Relaxed surfaces of Cs2LiGaAs2 (Ibam)

Miller indices refer to the conventional cell with roughly a = 6.3 Å, b = 16.2 Å, c = 6.3 Å. A slab's termination, or an adsorbate's site, needn't be the most stable one. Unless it was free, the lattice is the bulk crystal's, which may come from another functional.

A (010) slab (8 As, 8 Cs, 4 Ga and 4 Li atoms), relaxed in r2SCAN+rVV10:
24
Lattice="6.3297 0 0 0 6.3476 0 0 0 30.0433" pbc="T T F"
Cs 3.165 1.493 7.871
Cs 0 4.855 7.871
As 0 1.743 9.474
As 3.165 4.604 9.474
Li 1.582 0 10.826
Li 4.747 0 10.826
Ga 1.582 3.174 10.827
Ga 4.747 3.174 10.827
As 3.165 1.749 12.186
As 0 4.599 12.186
Cs 0 1.463 13.752
Cs 3.165 4.884 13.752
Cs 3.165 1.711 16.291
Cs 0 4.637 16.291
As 0 1.425 17.857
As 3.165 4.923 17.857
Ga 1.582 0 19.217
Ga 4.747 0 19.217
Li 1.582 3.174 19.218
Li 4.747 3.174 19.218
As 3.165 1.43 20.569
As 0 4.917 20.569
Cs 0 1.681 22.172
Cs 3.165 4.667 22.172

A (010) slab (12 As, 12 Cs, 6 Ga and 6 Li atoms), relaxed in r2SCAN+rVV10 with the first 12 atoms held:
36
Lattice="6.3297 0 0 0 6.3476 0 0 0 38.0798" pbc="T T F"
Cs 3.165 1.715 16.226
Cs 0 4.633 16.226
As 0 1.431 17.711
As 3.165 4.916 17.711
Ga 1.582 0 19.04
Ga 4.747 0 19.04
Li 1.582 3.174 19.04
Li 4.747 3.174 19.04
As 3.165 1.431 20.369
As 0 4.916 20.369
Cs 0 1.715 21.853
Cs 3.165 4.633 21.853
Cs 3.165 1.493 7.777
Cs 0 4.854 7.777
As 0 1.743 9.379
As 3.165 4.605 9.379
Li 1.582 0 10.729
Li 4.747 0 10.729
Ga 1.582 3.174 10.73
Ga 4.747 3.174 10.73
As 3.165 1.749 12.09
As 0 4.599 12.09
Cs 0 1.463 13.65
Cs 3.165 4.885 13.65
Cs 3.165 1.463 24.43
Cs 0 4.885 24.43
As 0 1.749 25.99
As 3.165 4.599 25.99
Ga 1.582 3.174 27.349
Ga 4.747 3.174 27.349
Li 1.582 0 27.351
Li 4.747 0 27.351
As 3.165 1.743 28.7
As 0 4.605 28.7
Cs 0 1.493 30.303
Cs 3.165 4.854 30.303
